Relaxed surfaces of Fe4In2O9 (P-3c1)

Miller indices refer to the conventional cell with roughly a = 5.2 Å, c = 14.0 Å. A slab's termination, or an adsorbate's site, needn't be the most stable one. Unless it was free, the lattice is the bulk crystal's, which may come from another functional.

A (0001) slab (8 Fe, 4 In and 18 O atoms), relaxed in r2SCAN:
30
Lattice="5.2032 0 0 -2.6016 4.5061 0 0 0 27.6818" pbc="T T F"
Fe 0 3.004 7.63
O 3.517 0.005 7.972
O 0.848 1.458 7.972
O 3.44 3.043 7.972
Fe 0 0 8.913
In 2.602 1.502 9.287
O 1.498 0.038 10.34
O 4.421 1.279 10.34
O 1.885 3.19 10.34
In 0 3.004 11.211
Fe 0 0 11.868
O 0.811 1.573 12.723
O -1.645 3.017 12.723
O 0.833 4.422 12.723
Fe 2.602 1.502 13.488
Fe 0 3.004 14.194
O 1.768 0.084 14.958
O 4.246 1.489 14.958
O 1.79 2.933 14.958
Fe 0 0 15.814
In 2.602 1.502 16.471
O 0.716 1.316 17.342
O -1.82 3.228 17.342
O 1.104 4.468 17.342
In 0 3.004 18.395
Fe 0 0 18.769
O -0.839 1.463 19.71
O 1.754 3.048 19.71
O -0.915 4.501 19.71
Fe 2.602 1.502 20.051

A (01-12) slab (24 Fe, 12 In and 54 O atoms), relaxed in r2SCAN:
90
Lattice="5.2032 0 0 0 16.6612 0 0 0 24.3649" pbc="T T F"
O 4.41 2.363 7.237
O 3.395 10.694 7.237
O 3.487 5.162 7.317
O 4.429 7.773 7.341
O 4.318 13.492 7.318
O 3.377 16.103 7.34
In 2.645 1.363 7.542
In 5.161 9.694 7.542
Fe 5.005 4.144 7.669
Fe 2.801 12.475 7.67
Fe 2.858 6.907 7.818
Fe 4.947 15.238 7.818
O 1.444 2.927 8.179
O 1.159 11.258 8.179
O 0.928 0.121 8.327
O 0.972 5.707 8.317
O 1.674 8.451 8.328
O 1.63 14.037 8.317
Fe 5.184 1.662 9.126
Fe 0.139 7.224 9.142
Fe 2.622 9.992 9.127
Fe 2.463 15.555 9.141
In 2.524 4.408 9.167
In 0.079 12.738 9.167
O 4.452 3.643 9.501
O 3.354 11.973 9.502
O 3.43 1.002 9.61
O 3.482 6.572 9.645
O 4.376 9.332 9.611
O 4.323 14.903 9.644
O 0.858 1.824 10.92
O 0.866 7.451 10.938
O 1.745 10.155 10.921
O 1.736 15.783 10.937
O 1.872 4.698 11.102
O 0.73 13.029 11.102
Fe 2.61 1.117 11.321
Fe 5.196 9.448 11.322
In 0.014 3.816 11.426
Fe 2.63 6.667 11.369
In 2.588 12.147 11.426
Fe 5.175 14.998 11.369
O 3.571 8.208 12.142
O 4.234 16.539 12.142
O 3.571 2.559 12.223
O 4.082 5.384 12.182
O 4.234 10.89 12.223
O 3.723 13.715 12.182
In 0.014 6.952 12.938
In 2.588 15.283 12.939
Fe 5.195 1.32 13.044
Fe 2.63 4.101 12.996
Fe 2.609 9.651 13.042
Fe 5.175 12.432 12.996
O 1.871 6.069 13.263
O 0.73 14.401 13.263
O 1.744 0.613 13.445
O 0.866 3.316 13.427
O 0.857 8.944 13.444
O 1.735 11.647 13.427
O 3.482 4.196 14.72
O 4.323 12.527 14.72
O 4.375 1.435 14.755
O 3.429 9.766 14.754
O 4.451 7.126 14.863
O 3.353 15.456 14.864
Fe 2.621 0.776 15.239
Fe 0.139 3.544 15.224
In 2.523 6.36 15.198
Fe 5.183 9.106 15.238
Fe 2.463 11.874 15.223
In 0.078 14.691 15.198
O 1.673 2.316 16.038
O 0.971 5.062 16.048
O 0.927 10.647 16.037
O 1.629 13.392 16.048
O 1.443 7.841 16.185
O 1.158 16.171 16.186
Fe 2.858 3.861 16.547
Fe 4.947 12.191 16.547
Fe 5.004 6.624 16.695
Fe 2.8 14.954 16.696
In 5.16 1.074 16.823
In 2.644 9.405 16.822
O 4.428 2.996 17.025
O 3.486 5.606 17.047
O 3.376 11.326 17.024
O 4.318 13.937 17.048
O 3.394 0.074 17.128
O 4.409 8.405 17.127

A (01-13) slab (32 Fe, 16 In and 72 O atoms), relaxed in r2SCAN:
120
Lattice="5.2032 0 0 -2.6016 19.471 0 0 0 27.8061" pbc="T T F"
O 3.739 2.473 6.68
Fe -0.139 3.462 7.42
O 0.669 5.157 7.583
In 2.765 0.974 7.756
O 0.903 18.536 7.853
O -0.382 8.604 7.985
O 1.303 2.436 8.178
Fe -0.101 6.824 8.311
O 1.704 15.861 8.338
Fe 2.402 17.619 8.518
In 2.427 4.31 8.603
O 3.388 6.184 8.769
O 0.833 13.063 8.76
O -1.609 19.283 8.755
Fe 0.212 14.871 8.868
O 4.265 3.335 9.174
In 2.56 12.065 9.225
O -0.979 16.6 9.185
Fe 0.09 1.313 9.521
O 1.763 10.154 9.497
O -1.439 13.788 9.523
Fe 0.012 9.421 9.604
Fe -0.085 18.209 9.76
O 3.471 0.864 9.858
O 0.84 7.34 9.913
O -0.955 11.077 10.175
In 2.706 15.397 10.293
Fe 2.598 6.754 10.44
O 1.756 17.661 10.369
O 1.805 4.691 10.539
Fe -0.005 12.69 10.721
O 3.552 8.4 10.849
O 0.762 14.748 10.754
In -0.086 4.014 10.991
O 0.858 1.918 11.089
Fe 2.537 9.989 11.326
O 1.741 12.131 11.345
O 4.021 5.67 11.528
O -0.831 18.732 11.48
Fe 2.672 1.285 11.586
In -0.026 7.386 11.937
O 0.833 9.416 11.992
O 3.558 2.919 12.083
O -1.832 16.046 12.136
Fe 2.618 17.995 12.072
O 1.813 6.511 12.4
O -0.9 13.214 12.413
O 4.266 0.241 12.531
Fe 2.552 4.574 12.525
In 0.019 15.21 12.652
Fe 2.591 12.573 12.973
Fe 0.045 1.846 13.093
O 0.802 3.871 13.061
O 3.405 10.624 13.069
O 1.154 16.915 13.074
O 1.821 1.215 13.553
Fe -0.023 9.941 13.63
In 0.029 18.574 13.58
O 1.671 14.155 13.676
O -0.765 7.937 13.806
O -1.837 17.791 14
O 0.931 11.573 14.13
In 2.573 7.154 14.226
Fe 2.625 15.788 14.176
O 3.382 5.043 14.253
O 4.401 2.386 14.745
Fe -0.045 4.411 14.713
O 1.448 8.813 14.732
O -0.804 15.104 14.737
Fe 0.01 13.155 14.833
In 2.583 10.518 15.155
Fe 2.651 1.683 15.281
O 0.937 6.016 15.275
O 3.501 12.514 15.393
O 0.789 19.217 15.406
O 1.645 3.338 15.723
Fe -0.016 7.733 15.734
O -0.769 9.682 15.67
O 1.769 16.312 15.814
In 2.628 18.343 15.869
Fe 2.531 4.972 16.22
O 1.182 0.587 16.278
O 3.433 6.996 16.326
O 0.86 13.597 16.461
Fe 0.065 15.739 16.48
O 4.345 4.339 16.717
In 0.086 2.243 16.815
O -0.951 17.328 16.957
O 1.84 10.98 17.052
Fe 2.606 13.038 17.085
O 3.399 1.566 17.267
O 0.845 8.067 17.437
Fe 0.004 18.974 17.366
In -0.105 10.331 17.513
O -1.647 14.651 17.631
O 1.732 5.393 17.948
O 1.762 18.388 17.893
Fe 2.687 7.519 18.046
Fe 2.589 16.307 18.202
Fe -0.09 4.944 18.285
O -1.162 11.94 18.283
O 0.838 15.575 18.309
O 0.938 2.922 18.632
O 3.58 9.128 18.621
In 0.042 13.663 18.581
Fe 2.389 10.857 18.938
O 1.816 0.073 19.037
O 1.769 12.665 19.046
O 4.21 6.445 19.052
In 2.776 1.947 19.203
Fe 0.2 8.109 19.288
O 0.898 9.867 19.468
Fe -2.501 18.905 19.495
O 3.9 3.821 19.628
O -2.22 17.124 19.821
In 2.438 5.283 20.05
O 1.698 7.192 19.953
O 4.534 1.1 20.223
Fe 0.139 2.795 20.386
O 1.465 3.784 21.126

A (10-14) slab (32 Fe, 16 In and 72 O atoms), relaxed in r2SCAN:
120
Lattice="5.2032 0 0 0 22.831 0 0 0 25.4679" pbc="T T F"
O 1.72 2.563 7.17
O 1.364 18.223 7.167
O 1.497 10.221 7.452
O 0.705 5.757 7.89
O 4.493 16.724 7.868
In 0.217 3.577 8.027
O 4.436 1.284 8.118
O 0.779 20.753 8.136
O 4.389 8.996 8.188
O 0.797 12.92 8.177
Fe 0.165 18.888 8.303
Fe 0.158 11.014 8.448
In 0.031 14.937 8.371
In 2.625 17.269 8.435
Fe 2.739 2.005 8.569
Fe 0.115 7.478 8.629
Fe 0.115 22.576 8.553
O 3.555 3.979 8.75
Fe 2.694 9.618 8.701
In 2.565 5.759 8.852
O 3.515 19.284 8.899
O 1.917 0.137 9.019
O 3.459 11.565 9.027
Fe 2.481 13.249 9.007
O 1.989 15.278 8.96
Fe 2.471 20.871 8.996
O 1.893 7.841 9.213
O 1.223 3.113 9.883
O 4.057 14.257 9.948
O 4.22 21.809 9.947
O 4.248 6.7 10.023
O 1.059 18.141 9.952
O 0.957 10.448 10.098
O 3.344 2.018 10.681
O 1.887 13.273 10.846
O 3.466 17.033 10.817
O 1.793 20.684 10.823
O 1.82 5.611 10.902
O 3.488 9.335 10.944
In 2.645 0.092 11.067
Fe 2.647 15.33 11.088
Fe 2.578 3.823 11.219
Fe 2.62 7.648 11.178
In 2.638 11.327 11.197
Fe 2.626 18.875 11.161
In 0.045 2.313 11.402
Fe 0.068 17.443 11.432
Fe 0 21.186 11.506
Fe 0.028 6.04 11.588
In 5.192 13.679 11.609
Fe 0.032 9.773 11.664
O 0.864 15.722 11.731
O 0.722 0.371 11.811
O 4.409 19.384 11.784
O 4.371 4.319 11.87
O 0.837 8.01 11.9
O 4.476 11.773 12.039
O 1.616 3.178 12.749
O 3.587 6.91 12.719
O 3.558 14.674 12.748
O 1.645 18.244 12.72
O 3.731 22.172 12.651
O 1.472 10.746 12.817
O 0.727 21.145 13.429
O 4.366 2.077 13.568
O 0.832 5.768 13.598
O 4.481 9.716 13.657
O 0.794 13.534 13.684
O 4.34 17.197 13.737
Fe 5.171 0.315 13.804
Fe 5.175 4.048 13.88
In 0.011 19.24 13.859
Fe 0 11.733 13.962
Fe 5.135 15.475 14.036
In 5.158 7.775 14.066
Fe 2.625 6.264 14.249
Fe 2.583 2.44 14.29
Fe 2.577 14.043 14.307
In 2.565 21.592 14.271
In 2.558 9.995 14.401
Fe 2.556 17.588 14.38
O 1.716 0.752 14.524
O 3.383 4.476 14.566
O 3.411 12.234 14.645
O 3.317 19.646 14.622
O 1.737 15.885 14.651
O 1.859 8.07 14.787
O 0.955 3.388 15.445
O 4.246 22.47 15.37
O 0.983 11.11 15.521
O 4.144 14.777 15.516
O 1.147 18.661 15.52
O 3.98 6.975 15.585
O 3.31 2.247 16.255
O 3.286 9.95 16.449
O 1.744 21.353 16.441
Fe 2.732 12.048 16.472
O 3.215 17.641 16.508
Fe 2.723 19.669 16.461
In 2.638 4.328 16.616
O 1.688 13.635 16.569
O 1.649 6.109 16.718
Fe 2.509 0.47 16.767
Fe 5.088 2.609 16.839
Fe 2.465 8.082 16.898
Fe 5.088 10.342 16.915
In 2.579 15.65 17.033
Fe 5.046 21.905 17.02
In 5.173 17.981 17.097
Fe 5.039 14.031 17.165
O 0.814 1.092 17.28
O 0.767 8.803 17.35
O 4.424 12.166 17.331
O 4.406 19.998 17.291
In 4.986 6.51 17.441
O 4.498 4.331 17.578
O 0.71 16.194 17.6
O 3.706 22.698 18.016
O 3.484 7.525 18.298
O 3.839 14.695 18.301
